Relaxed structures: Pnnm NiSb2(010) on Fd-3m LaRu2(110)

2 cells of NiSb2(010) on 1 of LaRu2(110), with [100] along [1-10]; the film is strained by +4.7% and −0.5% in the plane and −1.6% along its normal. The learned potential PET-MAD placed the film on the substrate, for up to three pairs of terminations. DFT then relaxed up to 6 Å on each side of the interface, with the rest of the substrate held and the rest of the film rigid, and the same atoms of each slab alone.

The interface (10 La, 8 Ni, 20 Ru and 16 Sb atoms), relaxed in r2SCAN+rVV10:
54
Lattice="5.4147 0 0 0 7.6575 0 0 0 38.4" pbc="T T F"
La 2.767 3.383 6.956
La 0.032 6.192 6.954
Ru 1.401 0.952 7.374
Ru 4.115 0.988 7.374
Ru 0.055 2.861 8.545
Ru 2.745 6.731 8.525
Ru 1.397 4.795 9.618
Ru 4.087 4.782 9.636
La 2.738 1.959 9.961
La 0.032 7.612 9.957
Ru 0.005 2.924 11.188
Ru 2.728 6.646 11.189
Ru 1.354 0.957 12.519
Ru 4.061 0.957 12.519
La 2.707 3.829 12.519
La 0 5.743 12.519
Ru 0 2.872 13.872
Ru 2.707 6.7 13.872
La 0.023 7.637 15.121
La 2.732 1.968 15.194
Ru 1.398 4.816 15.406
Ru 3.902 4.846 15.434
Ru 0.031 3.121 16.481
Ru 2.798 6.69 16.748
Ru 1.171 0.992 17.606
Ru 3.97 0.955 17.949
La 0.057 6.01 18.048
La 2.813 3.638 18.622
Ru 0.016 3.03 18.984
Ru 2.744 7.552 19.68
Sb 0.32 0.786 20.262
Sb 0.548 4.693 20.895
Ni 4.499 6.601 21.501
Ni 4.571 2.731 21.561
Sb 3.025 0.847 22.213
Sb 3.061 4.646 22.308
Sb 0.36 2.747 23.739
Sb 0.346 6.627 23.714
Ni 1.878 0.842 24.539
Ni 1.864 4.686 24.572
Sb 3.389 2.758 25.392
Sb 3.403 6.595 25.391
Sb 0.659 0.845 26.797
Sb 0.659 4.673 26.797
Ni 4.561 2.758 27.622
Ni 4.561 6.587 27.622
Sb 3.062 0.844 28.43
Sb 3.062 4.672 28.43
Sb 0.138 2.753 30.034
Sb 0.138 6.581 30.034
Ni 1.77 0.836 30.512
Ni 1.77 4.665 30.512
Sb 3.024 2.751 31.548
Sb 3.024 6.58 31.548

The strained slab of Pnnm NiSb2(010) alone (8 Ni and 16 Sb atoms), relaxed in r2SCAN+rVV10:
24
Lattice="5.4147 0 0 0 7.6575 0 0 0 24" pbc="T T F"
Sb 0.199 0.781 6.528
Sb 0.199 4.61 6.528
Ni 4.36 2.696 7.562
Ni 4.36 6.524 7.562
Sb 2.736 0.781 8.057
Sb 2.736 4.61 8.057
Sb 0.331 2.696 9.606
Sb 0.331 6.525 9.606
Ni 1.806 0.782 10.475
Ni 1.806 4.611 10.475
Sb 3.335 2.697 11.296
Sb 3.335 6.526 11.296
Sb 0.611 0.783 12.703
Sb 0.611 4.612 12.703
Ni 4.512 2.697 13.527
Ni 4.512 6.525 13.527
Sb 3.014 0.782 14.335
Sb 3.014 4.611 14.335
Sb 0.089 2.691 15.94
Sb 0.089 6.52 15.94
Ni 1.722 0.775 16.418
Ni 1.722 4.604 16.418
Sb 2.975 2.689 17.454
Sb 2.975 6.518 17.454

The interface (10 La, 8 Ni, 20 Ru and 16 Sb atoms), relaxed in r2SCAN+rVV10:
54
Lattice="5.4147 0 0 0 7.6575 0 0 0 38.4" pbc="T T F"
Ru 2.753 6.224 6.812
La 2.73 2.182 7.55
La 0.033 7.412 7.457
Ru 1.258 4.625 7.894
Ru 4.229 4.617 7.905
Ru 2.741 6.8 9.139
Ru 0.027 2.735 9.233
Ru 1.365 0.887 10.347
Ru 4.094 0.9 10.337
La 0.021 5.79 10.522
La 2.729 3.801 10.551
Ru 0.013 2.885 11.838
Ru 2.711 6.721 11.901
La 0 0 13.179
La 2.707 1.914 13.179
Ru 1.354 4.786 13.179
Ru 4.061 4.786 13.179
Ru 2.654 6.73 14.543
Ru 5.412 2.82 14.646
La 5.31 5.754 15.785
Ru 1.389 0.992 15.904
Ru 3.901 1.024 15.859
La 2.652 3.892 15.917
Ru 5.281 2.921 17.254
Ru 2.493 6.67 17.339
La 5.144 0.122 18.29
Ru 1.104 4.821 18.475
La 2.522 1.97 18.802
Ru 3.988 4.79 18.847
Ru 2.521 6.4 20.027
Sb 5.266 2.788 20.32
Sb 0.038 6.177 20.827
Ni 3.994 0.644 21.462
Ni 3.871 4.471 21.586
Sb 2.421 2.531 22.268
Sb 2.623 6.466 22.593
Sb 5.163 0.681 23.717
Sb 5.147 4.479 23.783
Ni 1.273 2.573 24.578
Ni 1.247 6.426 24.654
Sb 2.808 0.71 25.457
Sb 2.776 4.473 25.471
Sb 0.058 2.592 26.862
Sb 0.058 6.421 26.862
Ni 3.96 0.677 27.687
Ni 3.96 4.506 27.687
Sb 2.462 2.591 28.495
Sb 2.462 6.42 28.495
Sb 4.951 0.671 30.099
Sb 4.951 4.5 30.099
Ni 1.169 2.584 30.577
Ni 1.169 6.413 30.577
Sb 2.423 0.67 31.614
Sb 2.423 4.499 31.614

The interface (10 La, 8 Ni, 20 Ru and 16 Sb atoms), relaxed in r2SCAN+rVV10:
54
Lattice="5.4147 0 0 0 7.6575 0 0 0 38.4" pbc="T T F"
Ru 0.046 2.995 6.904
Ru 2.742 6.567 6.892
La 2.73 2.099 7.426
La 0.029 7.477 7.426
Ru 1.377 4.8 7.941
Ru 4.087 4.781 7.94
Ru 0.02 2.655 9.279
Ru 2.734 6.923 9.269
Ru 1.374 0.951 10.504
Ru 4.075 0.967 10.496
La 2.718 3.815 10.545
La 0.011 5.771 10.547
Ru 0 2.872 11.979
Ru 2.707 6.7 11.979
La 0 0 13.333
La 2.707 1.914 13.333
Ru 1.354 4.786 13.333
Ru 4.061 4.786 13.333
Ru 5.355 2.84 14.763
Ru 2.699 6.703 14.825
Ru 1.252 0.844 16.01
Ru 4.079 0.872 16.035
La 2.631 3.788 15.952
La 5.358 5.679 15.997
Ru 5.303 2.976 17.452
Ru 2.579 6.453 17.478
La 2.495 1.764 18.347
Ru 3.987 4.637 18.757
La 5.312 7.499 18.844
Ru 1.242 4.689 18.912
Sb 2.661 6.823 20.395
Sb 2.814 3.447 20.843
Ni 1.425 1.305 21.517
Ni 1.258 5.198 21.619
Sb 5.25 7.137 22.321
Sb 5.307 3.222 22.358
Sb 2.577 1.319 23.751
Sb 2.561 5.186 23.782
Ni 4.081 3.237 24.621
Ni 4.091 7.091 24.608
Sb 0.206 1.336 25.432
Sb 0.184 5.154 25.441
Sb 2.87 3.241 26.85
Sb 2.87 7.07 26.85
Ni 1.357 1.326 27.675
Ni 1.357 5.155 27.675
Sb 5.273 3.24 28.483
Sb 5.273 7.069 28.483
Sb 2.348 1.321 30.087
Sb 2.348 5.149 30.087
Ni 3.981 3.233 30.565
Ni 3.981 7.062 30.565
Sb 5.235 1.319 31.602
Sb 5.235 5.148 31.602
